Relaxed structures: P-3m1 ZrSe2(0001) on Cm AlGa3N4(010) [wurtzite (11-20)]

9 cells of ZrSe2(0001) on 2 of AlGa3N4(010), with [2-1-10] along [001]; the film is strained by +4.2% and −3.8% in the plane and +0.4% along its normal. The learned potential PET-MAD placed the film on the substrate, for up to three pairs of terminations. DFT then relaxed up to 6 Å on each side of the interface, with the rest of the substrate held and the rest of the film rigid, and the same atoms of each slab alone.

The interface (24 Al, 72 Ga, 96 N, 72 Se and 36 Zr atoms), relaxed in r2SCAN+rVV10:
300
Lattice="-10.9508 0 0 -5.4764 -10.2742 0 0 0 56" pbc="T T F"
N -15.55 -9.629 7.088
N -10.075 -9.629 7.088
N -10.048 -4.421 7.13
N -4.573 -4.421 7.13
N -8.239 -1.91 7.143
N -2.764 -1.91 7.143
N -13.671 -7.058 7.196
N -8.196 -7.058 7.196
Ga -8.414 -5.245 7.337
Ga -2.938 -5.245 7.337
Ga -8.394 -0.103 7.34
Ga -2.919 -0.103 7.34
Ga -9.869 -7.825 7.352
Ga -4.394 -7.825 7.352
Al -9.859 -2.663 7.371
Al -4.383 -2.663 7.371
Ga -10.977 -10.272 8.656
Ga -5.502 -10.272 8.656
N -12.781 -9.584 8.696
N -7.306 -9.584 8.696
Al -12.762 -7.685 8.689
Al -7.287 -7.685 8.689
N -10.992 -7.071 8.707
N -5.516 -7.071 8.707
Ga -10.965 -5.12 8.657
Ga -5.49 -5.12 8.657
N -12.778 -4.493 8.698
N -7.302 -4.493 8.698
Ga -7.282 -2.554 8.667
Ga -1.807 -2.554 8.667
N -10.915 -1.951 8.721
N -5.44 -1.951 8.721
Ga -13.69 -10.26 10.313
Ga -8.214 -10.26 10.313
N -15.528 -9.641 10.277
N -10.052 -9.641 10.277
Ga -10.033 -7.693 10.314
Ga -4.557 -7.693 10.314
N -13.644 -7.101 10.295
N -8.168 -7.101 10.295
Ga -8.221 -5.138 10.307
Ga -2.745 -5.138 10.307
N -10.043 -4.46 10.282
N -4.568 -4.46 10.282
Al -10.03 -2.558 10.313
Al -4.554 -2.558 10.313
N -8.238 -1.939 10.29
N -2.763 -1.939 10.29
N -12.769 -9.585 11.87
N -7.293 -9.585 11.87
Al -12.774 -7.687 11.87
Al -7.298 -7.687 11.87
N -10.986 -7.069 11.87
N -5.511 -7.069 11.87
Ga -10.942 -5.117 11.87
Ga -5.466 -5.117 11.87
N -12.775 -4.5 11.87
N -7.3 -4.5 11.87
Ga -7.299 -2.556 11.87
Ga -1.824 -2.556 11.87
N -10.91 -1.962 11.87
N -5.435 -1.962 11.87
Ga -5.476 -0.001 11.87
Ga 0 -0.001 11.87
Ga -13.68 -10.254 13.451
Ga -8.204 -10.254 13.451
N -15.513 -9.637 13.451
N -10.038 -9.637 13.451
Ga -10.037 -7.693 13.451
Ga -4.562 -7.693 13.451
N -13.648 -7.099 13.451
N -8.173 -7.099 13.451
Ga -8.214 -5.138 13.451
Ga -2.738 -5.138 13.451
N -10.03 -4.448 13.451
N -4.555 -4.448 13.451
Al -10.036 -2.55 13.451
Al -4.56 -2.55 13.451
N -8.248 -1.932 13.451
N -2.773 -1.932 13.451
N -12.769 -9.585 15.032
N -7.293 -9.585 15.032
Al -12.774 -7.687 15.032
Al -7.298 -7.687 15.032
N -10.986 -7.069 15.032
N -5.511 -7.069 15.032
Ga -10.942 -5.117 15.032
Ga -5.466 -5.117 15.032
N -12.775 -4.5 15.032
N -7.3 -4.5 15.032
Ga -7.299 -2.556 15.032
Ga -1.824 -2.556 15.032
N -10.91 -1.962 15.032
N -5.435 -1.962 15.032
Ga -5.476 -0.001 15.032
Ga 0 -0.001 15.032
Ga -13.68 -10.254 16.613
Ga -8.204 -10.254 16.613
N -15.513 -9.637 16.613
N -10.038 -9.637 16.613
Ga -10.037 -7.693 16.613
Ga -4.562 -7.693 16.613
N -13.648 -7.099 16.613
N -8.173 -7.099 16.613
Ga -8.214 -5.138 16.613
Ga -2.738 -5.138 16.613
N -10.03 -4.448 16.613
N -4.555 -4.448 16.613
Al -10.036 -2.55 16.613
Al -4.56 -2.55 16.613
N -8.248 -1.932 16.613
N -2.773 -1.932 16.613
N -12.769 -9.585 18.193
N -7.293 -9.585 18.193
Al -12.774 -7.687 18.193
Al -7.298 -7.687 18.193
N -10.986 -7.069 18.193
N -5.511 -7.069 18.193
Ga -10.942 -5.117 18.193
Ga -5.466 -5.117 18.193
N -12.775 -4.5 18.193
N -7.3 -4.5 18.193
Ga -7.299 -2.556 18.193
Ga -1.824 -2.556 18.193
N -10.91 -1.962 18.193
N -5.435 -1.962 18.193
Ga -5.476 -0.001 18.193
Ga 0 -0.001 18.193
Ga -13.679 -10.248 19.776
Ga -8.205 -10.25 19.774
N -15.511 -9.632 19.771
N -10.038 -9.634 19.775
Ga -10.038 -7.692 19.771
Ga -4.561 -7.691 19.772
N -13.651 -7.095 19.773
N -8.176 -7.096 19.77
Ga -13.687 -5.138 19.775
Ga -8.215 -5.138 19.771
N -10.031 -4.45 19.775
N -4.552 -4.449 19.77
Al -10.034 -2.55 19.766
Al -4.557 -2.549 19.765
N -8.248 -1.926 19.765
N -2.771 -1.928 19.768
Ga -5.478 -10.27 21.337
Al -12.771 -7.688 21.344
Al -7.29 -7.691 21.336
N -10.981 -7.069 21.345
Ga -10.955 -5.12 21.341
Ga -5.474 -5.122 21.328
N -7.308 -4.496 21.35
Ga -7.293 -2.551 21.323
Ga -1.818 -2.554 21.328
N -10.91 -1.955 21.332
N -5.431 -1.96 21.332
Ga -5.48 0.001 21.346
N -12.775 -9.588 21.357
N -7.299 -9.592 21.353
N -5.498 -7.07 21.352
N -12.789 -4.5 21.36
N -15.503 -9.613 22.944
N -8.184 -7.085 22.917
Ga -8.248 -5.136 22.949
N -10.038 -4.431 22.94
N -4.551 -4.446 22.936
Al -10.029 -2.536 22.937
Al -4.553 -2.549 22.938
N -8.262 -1.908 22.918
N -2.782 -1.921 22.931
Ga -13.686 -10.235 22.985
Ga -8.222 -10.246 22.973
N -10.037 -9.627 22.954
Ga -10.023 -7.688 22.957
Ga -4.551 -7.68 22.979
N -13.65 -7.088 22.951
Ga -2.746 -5.137 22.983
Al -12.587 -7.768 24.341
Al -7.184 -7.762 24.343
Ga -5.654 -5.204 24.294
Ga -7.169 -2.671 24.278
Ga -1.667 -2.67 24.292
Ga -0.182 -0.089 24.304
Ga -11.072 -5.196 24.368
N -10.939 -1.908 24.423
N -5.482 -1.942 24.416
Ga -5.638 -0.108 24.353
N -12.756 -9.545 24.504
N -7.301 -9.544 24.489
N -10.949 -7.02 24.472
N -5.536 -7.021 24.482
N -12.787 -4.483 24.531
N -7.354 -4.485 24.505
Se -8.498 -7.489 27.229
Se -10.356 -4.1 27.235
Se -12.226 -7.482 27.308
Se -3.088 -4.062 27.349
Se -8.51 -0.636 27.291
Se -4.871 -0.627 27.304
Se -1.258 -0.63 27.345
Se -4.872 -7.479 27.384
Se -6.66 -4.056 27.382
Zr -10.35 -8.665 28.83
Zr -8.519 -5.246 28.84
Zr -10.354 -1.828 28.817
Zr -14.023 -8.679 28.911
Zr -6.687 -8.661 28.899
Zr -12.195 -5.238 28.867
Zr -6.713 -1.809 28.891
Zr -3.056 -1.823 28.9
Zr -4.872 -5.237 28.96
Se -15.835 -9.898 30.439
Se -12.155 -9.83 30.435
Se -8.55 -9.816 30.434
Se -10.345 -6.429 30.392
Se -12.155 -3.007 30.421
Se -8.553 -3.012 30.409
Se -13.973 -6.425 30.479
Se -6.742 -6.426 30.461
Se -4.881 -2.956 30.49
Se -12.179 -7.627 33.477
Se -8.529 -7.627 33.477
Se -4.879 -7.627 33.477
Se -10.354 -4.202 33.477
Se -6.703 -4.202 33.477
Se -3.053 -4.202 33.477
Se -8.528 -0.777 33.477
Se -4.878 -0.777 33.477
Se -1.228 -0.777 33.477
Zr -14.003 -8.791 35.045
Zr -10.352 -8.791 35.045
Zr -6.702 -8.791 35.045
Zr -12.177 -5.366 35.045
Zr -8.527 -5.366 35.045
Zr -4.877 -5.366 35.045
Zr -10.352 -1.941 35.045
Zr -6.702 -1.941 35.045
Zr -3.051 -1.941 35.045
Se -15.83 -9.963 36.61
Se -12.179 -9.963 36.61
Se -8.529 -9.963 36.61
Se -14.004 -6.538 36.61
Se -10.354 -6.538 36.61
Se -6.704 -6.538 36.61
Se -12.179 -3.114 36.61
Se -8.528 -3.114 36.61
Se -4.878 -3.114 36.61
Se -12.179 -7.627 39.696
Se -8.529 -7.627 39.696
Se -4.879 -7.627 39.696
Se -10.354 -4.202 39.696
Se -6.703 -4.202 39.696
Se -3.053 -4.202 39.696
Se -8.528 -0.777 39.696
Se -4.878 -0.777 39.696
Se -1.228 -0.777 39.696
Zr -14.003 -8.791 41.264
Zr -10.352 -8.791 41.264
Zr -6.702 -8.791 41.264
Zr -12.177 -5.366 41.264
Zr -8.527 -5.366 41.264
Zr -4.877 -5.366 41.264
Zr -10.352 -1.941 41.264
Zr -6.702 -1.941 41.264
Zr -3.051 -1.941 41.264
Se -15.83 -9.963 42.829
Se -12.179 -9.963 42.829
Se -8.529 -9.963 42.829
Se -14.004 -6.538 42.829
Se -10.354 -6.538 42.829
Se -6.704 -6.538 42.829
Se -12.179 -3.114 42.829
Se -8.528 -3.114 42.829
Se -4.878 -3.114 42.829
Se -12.183 -7.696 45.854
Se -8.533 -7.696 45.854
Se -4.882 -7.696 45.854
Se -10.357 -4.271 45.854
Se -6.707 -4.271 45.854
Se -3.057 -4.271 45.854
Se -8.532 -0.846 45.854
Se -4.882 -0.846 45.854
Se -1.231 -0.846 45.854
Zr -14.01 -8.879 47.409
Zr -10.36 -8.879 47.409
Zr -6.71 -8.879 47.409
Zr -12.185 -5.454 47.409
Zr -8.534 -5.454 47.409
Zr -4.884 -5.454 47.409
Zr -10.359 -2.029 47.409
Zr -6.709 -2.029 47.409
Zr -3.059 -2.029 47.409
Se -15.831 -10.054 48.968
Se -12.181 -10.054 48.968
Se -8.531 -10.054 48.968
Se -14.006 -6.629 48.968
Se -10.356 -6.629 48.968
Se -6.705 -6.629 48.968
Se -12.18 -3.204 48.968
Se -8.53 -3.204 48.968
Se -4.88 -3.204 48.968

The strained slab of P-3m1 ZrSe2(0001) alone (72 Se and 36 Zr atoms), relaxed in r2SCAN+rVV10:
108
Lattice="-10.9508 0 0 -5.4764 -10.2742 0 0 0 35.84" pbc="T T F"
Se -12.169 -7.507 7.111
Se -8.521 -7.508 7.112
Se -4.87 -7.507 7.108
Se -10.344 -4.082 7.112
Se -6.696 -4.083 7.109
Se -3.043 -4.083 7.109
Se -8.519 -0.658 7.109
Se -4.869 -0.66 7.11
Se -1.219 -0.657 7.109
Zr -13.999 -8.692 8.668
Zr -10.351 -8.696 8.67
Zr -6.7 -8.692 8.67
Zr -12.173 -5.267 8.671
Zr -8.525 -5.269 8.67
Zr -4.873 -5.269 8.666
Zr -10.351 -1.841 8.67
Zr -6.701 -1.846 8.67
Zr -3.051 -1.844 8.669
Se -15.821 -9.86 10.226
Se -12.172 -9.861 10.227
Se -8.52 -9.861 10.227
Se -13.996 -6.436 10.225
Se -10.345 -6.437 10.227
Se -6.693 -6.435 10.226
Se -12.17 -3.011 10.226
Se -8.519 -3.012 10.226
Se -4.87 -3.011 10.225
Se -12.172 -7.628 13.24
Se -8.521 -7.628 13.24
Se -4.871 -7.628 13.24
Se -10.346 -4.203 13.24
Se -6.696 -4.203 13.24
Se -3.046 -4.203 13.24
Se -8.521 -0.778 13.24
Se -4.87 -0.778 13.24
Se -1.22 -0.778 13.24
Zr -13.995 -8.792 14.809
Zr -10.345 -8.792 14.809
Zr -6.695 -8.792 14.809
Zr -12.17 -5.367 14.809
Zr -8.519 -5.367 14.809
Zr -4.869 -5.367 14.809
Zr -10.344 -1.942 14.809
Zr -6.694 -1.942 14.809
Zr -3.044 -1.942 14.809
Se -15.822 -9.964 16.374
Se -12.172 -9.964 16.374
Se -8.521 -9.964 16.374
Se -13.997 -6.54 16.374
Se -10.346 -6.54 16.374
Se -6.696 -6.54 16.374
Se -12.171 -3.115 16.374
Se -8.521 -3.115 16.374
Se -4.871 -3.115 16.374
Se -12.172 -7.628 19.459
Se -8.521 -7.628 19.459
Se -4.871 -7.628 19.459
Se -10.346 -4.203 19.459
Se -6.696 -4.203 19.459
Se -3.046 -4.203 19.459
Se -8.521 -0.778 19.459
Se -4.87 -0.778 19.459
Se -1.22 -0.778 19.459
Zr -13.995 -8.792 21.027
Zr -10.345 -8.792 21.027
Zr -6.695 -8.792 21.027
Zr -12.17 -5.367 21.027
Zr -8.519 -5.367 21.027
Zr -4.869 -5.367 21.027
Zr -10.344 -1.942 21.027
Zr -6.694 -1.942 21.027
Zr -3.044 -1.942 21.027
Se -15.822 -9.964 22.593
Se -12.172 -9.964 22.593
Se -8.521 -9.964 22.593
Se -13.997 -6.54 22.593
Se -10.346 -6.54 22.593
Se -6.696 -6.54 22.593
Se -12.171 -3.115 22.593
Se -8.521 -3.115 22.593
Se -4.871 -3.115 22.593
Se -12.175 -7.697 25.618
Se -8.525 -7.697 25.618
Se -4.875 -7.697 25.618
Se -10.35 -4.272 25.618
Se -6.699 -4.272 25.618
Se -3.049 -4.272 25.618
Se -8.524 -0.847 25.618
Se -4.874 -0.847 25.618
Se -1.224 -0.847 25.618
Zr -14.003 -8.88 27.173
Zr -10.352 -8.88 27.173
Zr -6.702 -8.88 27.173
Zr -12.177 -5.455 27.173
Zr -8.527 -5.455 27.173
Zr -4.877 -5.455 27.173
Zr -10.352 -2.03 27.173
Zr -6.701 -2.03 27.173
Zr -3.051 -2.03 27.173
Se -15.824 -10.055 28.732
Se -12.174 -10.055 28.732
Se -8.523 -10.055 28.732
Se -13.998 -6.63 28.732
Se -10.348 -6.63 28.732
Se -6.698 -6.63 28.732
Se -12.173 -3.205 28.732
Se -8.523 -3.205 28.732
Se -4.872 -3.205 28.732
